Relaxed structures: C2/m Sc2Si2O7(110) on Fd-3m Si(100)

3 cells of Sc2Si2O7(110) on 5 of Si(100), with [1-10] along [001]; the film is strained by +3.0% and −3.9% in the plane and +0.3% along its normal. The learned potential PET-MAD placed the film on the substrate, for up to three pairs of terminations. DFT then relaxed up to 6 Å on each side of the interface, with the rest of the substrate held and the rest of the film rigid, and the same atoms of each slab alone.

The interface (10 H, 84 O, 24 Sc and 109 Si atoms), relaxed in r2SCAN+rVV10:
227
Lattice="3.8403 3.8403 0 -11.5209 7.6806 0 0 0 57.6" pbc="T T F"
H -1.918 1.659 6.793
H -5.758 5.5 6.793
H -1.917 5.5 6.793
H -9.598 9.34 6.793
H -5.758 9.34 6.793
H -1.926 3.691 7.943
H 1.915 3.691 7.943
H -9.606 7.531 7.943
H -5.766 7.531 7.943
H -1.926 7.531 7.943
Si -1.921 2.223 8.166
Si 1.92 2.223 8.166
Si -5.761 6.063 8.166
Si -1.921 6.063 8.166
Si -5.761 9.904 8.166
Si -0.001 1.895 9.457
Si -7.682 5.736 9.457
Si -3.842 5.736 9.457
Si -0.001 5.736 9.457
Si -7.682 9.576 9.457
Si -3.84 3.818 10.814
Si 0 3.818 10.814
Si -7.68 7.658 10.814
Si -3.84 7.658 10.814
Si -7.68 11.498 10.814
Si -5.761 3.842 12.17
Si -1.921 3.842 12.17
Si 1.92 3.842 12.17
Si -9.601 7.683 12.17
Si -5.761 7.683 12.17
Si -1.92 1.92 13.525
Si 1.92 1.92 13.525
Si -5.76 5.76 13.525
Si -1.92 5.76 13.525
Si -5.76 9.601 13.525
Si 0 1.92 14.882
Si -7.681 5.76 14.882
Si -3.84 5.76 14.882
Si 0 5.76 14.882
Si -7.681 9.601 14.882
Si 0 0 16.24
Si -3.84 3.84 16.24
Si 0 3.84 16.24
Si -7.681 7.681 16.24
Si -3.84 7.681 16.24
Si -5.76 3.84 17.598
Si -1.92 3.84 17.598
Si 1.92 3.84 17.598
Si -9.601 7.681 17.598
Si -5.76 7.681 17.598
Si -1.92 1.92 18.956
Si 1.92 1.92 18.956
Si -5.76 5.76 18.956
Si -1.92 5.76 18.956
Si -5.76 9.601 18.956
Si 0 1.92 20.313
Si -7.681 5.76 20.313
Si -3.84 5.76 20.313
Si 0 5.76 20.313
Si -7.681 9.601 20.313
Si 0 0 21.671
Si -3.84 3.84 21.671
Si 0 3.84 21.671
Si -7.681 7.681 21.671
Si -3.84 7.681 21.671
Si -5.76 3.84 23.029
Si -1.92 3.84 23.029
Si 1.92 3.84 23.029
Si -9.601 7.681 23.029
Si -5.76 7.681 23.029
Si -1.92 1.92 24.387
Si 1.92 1.92 24.387
Si -5.76 5.76 24.387
Si -1.92 5.76 24.387
Si -5.76 9.601 24.387
Si -0.015 1.925 25.708
Si -7.667 5.7 25.709
Si -3.838 5.81 25.728
Si 0.001 5.749 25.807
Si -7.684 9.612 25.78
Si -7.619 7.595 27.021
Si -0.061 0.077 27.123
Si -3.844 3.93 27.083
Si 0.026 3.757 27.157
Si -3.829 7.683 27.16
Si -9.569 7.619 28.3
Si -1.955 3.787 28.456
Si -5.725 3.965 28.524
Si -5.762 7.688 28.493
Si 1.903 3.797 28.637
Si -1.216 5.776 29.534
Si -8.705 9.398 29.592
Si -6.319 9.65 29.671
Si -2.672 1.979 29.814
Si -6.201 5.854 29.927
O -8.967 8.676 31.186
O -4.922 5.68 31.309
O -1.685 5.892 31.255
O -0.581 3.474 31.43
Sc -8.434 6.385 31.763
O 2.772 3.505 31.921
Sc -0.776 1.577 31.973
Sc -4.446 3.745 31.96
O -4.565 8.308 31.984
Si -1.304 4.602 32.251
Si -5.091 6.896 32.456
Si -9.027 9.725 32.456
O -2.72 4.227 32.994
O -6.621 6.839 32.987
O 1.025 1.8 33.102
O -0.233 5.276 33.272
O -7.881 9.336 33.549
O -5.463 3.991 33.664
O -4.068 6.527 33.704
O -9.271 6.756 33.691
O -1.499 1.841 33.84
Si 0.905 5.245 34.466
Si -2.987 7.525 34.51
Si -6.772 10.136 34.48
Sc -7.38 7.102 34.898
Sc 0.349 1.928 35.019
Sc -3.497 4.598 35.009
O -3.654 8.833 35.173
O 1.004 3.852 35.28
O -7.491 11.375 35.252
O -3.532 2.559 35.418
O -6.563 8.921 35.538
O -2.749 6.404 35.662
O -1.837 4.298 36.447
O -4.936 4.387 36.437
O -8.781 6.936 36.442
O -1.105 1.764 36.502
O -5.744 6.859 36.469
O -9.601 9.444 36.489
Sc 2.698 3.629 36.886
Sc -1.142 6.189 36.886
Sc -4.983 8.749 36.886
Si -1.709 2.978 37.382
Si -5.55 5.539 37.382
Si -9.39 8.099 37.382
O -3.125 2.607 38.104
O -6.965 5.167 38.104
O -10.805 7.727 38.104
O -0.553 3.251 38.479
O -4.394 5.812 38.479
O -8.234 8.372 38.479
O 2.021 3.904 38.844
O -1.819 6.464 38.844
O -5.659 9.024 38.844
Si 0.608 3.532 39.57
Si -3.233 6.092 39.57
Si -7.073 8.652 39.57
Sc 0.042 0.322 40.065
Sc -3.799 2.882 40.065
Sc -7.639 5.442 40.065
O 0.766 2.199 40.477
O -0.016 4.713 40.484
O -3.074 4.759 40.477
O -6.914 7.319 40.477
O -3.856 7.273 40.484
O -7.697 9.834 40.484
O -2.196 2.723 41.579
O 2.423 4.05 41.571
O -6.036 5.283 41.579
O -1.417 6.61 41.571
O -9.876 7.843 41.579
O -5.258 9.171 41.571
Sc -1.474 4.601 41.991
Sc -5.314 7.161 41.991
Sc -9.155 9.721 41.991
Si -2.041 1.39 42.487
Si -5.881 3.95 42.487
Si -9.722 6.51 42.487
O 0.384 4.858 43.21
O -3.457 7.419 43.21
O -7.297 9.979 43.21
O -0.885 1.663 43.585
O -4.726 4.223 43.585
O -8.566 6.783 43.585
O 1.689 2.315 43.949
O -2.151 4.875 43.949
O -5.991 7.435 43.949
Si 0.276 1.943 44.675
Si -3.564 4.503 44.675
Si -7.405 7.064 44.675
Sc -0.29 5.133 45.171
Sc -4.131 7.694 45.171
Sc -7.971 10.254 45.171
O 0.434 0.61 45.583
O -0.348 3.124 45.589
O -3.406 3.17 45.583
O -7.246 5.731 45.583
O -4.188 5.685 45.589
O -8.028 8.245 45.589
O 1.324 4.941 46.588
O -2.517 7.501 46.588
O -6.357 10.061 46.588
O 2.161 2.452 46.755
O -1.679 5.012 46.755
O -5.519 7.573 46.755
Sc -1.811 2.968 47.07
Sc -5.651 5.528 47.07
Sc -9.491 8.088 47.07
Si 1.502 3.676 47.586
Si -2.338 6.236 47.586
Si -6.179 8.796 47.586
O 0.078 3.215 48.244
O -3.762 5.775 48.244
O -7.602 8.335 48.244
O 2.561 4.17 48.704
O -1.28 6.731 48.704
O -5.12 9.291 48.704
O -2.481 3.003 49.063
O -6.322 5.564 49.063
O -10.162 8.124 49.063
Si -0.104 0.25 49.852
Si -3.945 2.81 49.852
Si -7.785 5.37 49.852
Sc -0.717 3.347 50.074
Sc -4.557 5.907 50.074
Sc -8.398 8.467 50.074
O -0.213 5.198 50.544
O -4.053 7.758 50.544
O -7.894 10.318 50.544
O -0.211 1.576 50.775
O -4.051 4.137 50.775
O -7.892 6.697 50.775

The strained slab of C2/m Sc2Si2O7(110) alone (84 O, 24 Sc and 24 Si atoms), relaxed in r2SCAN+rVV10:
132
Lattice="3.8403 3.8403 0 -11.5209 7.6806 0 0 0 33.6" pbc="T T F"
O -1.248 3.348 7.062
O -5.088 5.908 7.062
O -8.928 8.468 7.062
O 2.603 3.56 7.301
O -1.237 6.12 7.301
O -5.077 8.68 7.301
Sc -0.731 1.577 7.748
Sc -4.572 4.137 7.748
Sc -8.412 6.698 7.748
Si -1.351 4.669 7.991
Si -5.191 7.229 7.99
Si -9.031 9.79 7.99
O 1.024 1.924 8.775
O -2.817 4.484 8.775
O -6.657 7.045 8.775
O -0.18 4.578 9.14
O -4.02 7.138 9.14
O -7.86 9.699 9.14
O -1.535 1.71 9.578
O -5.375 4.27 9.578
O -9.215 6.83 9.578
Si 0.885 5.093 10.244
Si -2.956 7.654 10.244
Si -6.796 10.214 10.244
Sc 0.354 1.968 10.764
Sc -3.486 4.528 10.764
Sc -7.326 7.088 10.764
O -3.612 2.481 11.072
O -7.452 5.041 11.072
O -11.292 7.601 11.072
O 1.07 3.831 11.248
O -2.77 6.391 11.248
O -6.61 8.952 11.248
O -1.101 1.806 12.249
O -1.894 4.312 12.238
O -4.941 4.366 12.249
O -8.782 6.926 12.249
O -5.734 6.872 12.238
O -9.575 9.432 12.238
Sc 2.682 3.637 12.656
Sc -1.159 6.197 12.656
Sc -4.999 8.757 12.656
Si -1.726 2.986 13.152
Si -5.566 5.546 13.152
Si -9.406 8.107 13.152
O -3.141 2.615 13.875
O -6.981 5.175 13.875
O -10.822 7.735 13.875
O -0.57 3.259 14.25
O -4.41 5.819 14.25
O -8.25 8.38 14.25
O 2.005 3.911 14.615
O -1.835 6.472 14.615
O -5.676 9.032 14.615
Si 0.591 3.54 15.341
Si -3.249 6.1 15.341
Si -7.089 8.66 15.341
Sc 0.025 0.329 15.836
Sc -3.815 2.889 15.836
Sc -7.655 5.45 15.836
O 0.75 2.206 16.248
O -3.09 4.767 16.248
O -6.931 7.327 16.248
O -0.032 4.721 16.255
O -3.873 7.281 16.255
O -7.713 9.841 16.255
O -2.212 2.731 17.35
O 2.407 4.058 17.342
O -6.052 5.291 17.35
O -1.434 6.618 17.342
O -9.893 7.851 17.35
O -5.274 9.178 17.342
Sc -1.49 4.608 17.762
Sc -5.331 7.168 17.762
Sc -9.171 9.729 17.762
Si -2.058 1.398 18.258
Si -5.898 3.958 18.258
Si -9.738 6.518 18.258
O 0.367 4.866 18.981
O -3.473 7.426 18.981
O -7.313 9.987 18.981
O -0.901 1.671 19.355
O -4.742 4.231 19.355
O -8.582 6.791 19.355
O 1.673 2.323 19.72
O -2.167 4.883 19.72
O -6.008 7.443 19.72
Si 0.259 1.951 20.446
Si -3.581 4.511 20.446
Si -7.421 7.071 20.446
Sc -0.307 5.141 20.942
Sc -4.147 7.701 20.942
Sc -7.987 10.261 20.942
O 0.418 0.618 21.354
O -0.364 3.132 21.36
O -3.422 3.178 21.354
O -7.263 5.738 21.354
O -4.205 5.692 21.36
O -8.045 8.253 21.36
O 1.307 4.949 22.358
O -2.533 7.509 22.358
O -6.373 10.069 22.358
O 2.145 2.46 22.526
O -1.696 5.02 22.526
O -5.536 7.58 22.526
Sc -1.827 2.976 22.841
Sc -5.667 5.536 22.841
Sc -9.508 8.096 22.841
Si 1.486 3.684 23.357
Si -2.355 6.244 23.357
Si -6.195 8.804 23.357
O 0.062 3.223 24.015
O -3.778 5.783 24.015
O -7.619 8.343 24.015
O 2.544 4.178 24.475
O -1.296 6.738 24.475
O -5.136 9.299 24.475
O -2.498 3.011 24.833
O -6.338 5.571 24.833
O -10.178 8.132 24.833
Si -0.12 0.258 25.623
Si -3.961 2.818 25.623
Si -7.801 5.378 25.623
Sc -0.733 3.354 25.845
Sc -4.574 5.915 25.845
Sc -8.414 8.475 25.845
O -0.229 5.206 26.314
O -4.07 7.766 26.314
O -7.91 10.326 26.314
O -0.228 1.584 26.546
O -4.068 4.144 26.546
O -7.908 6.705 26.546
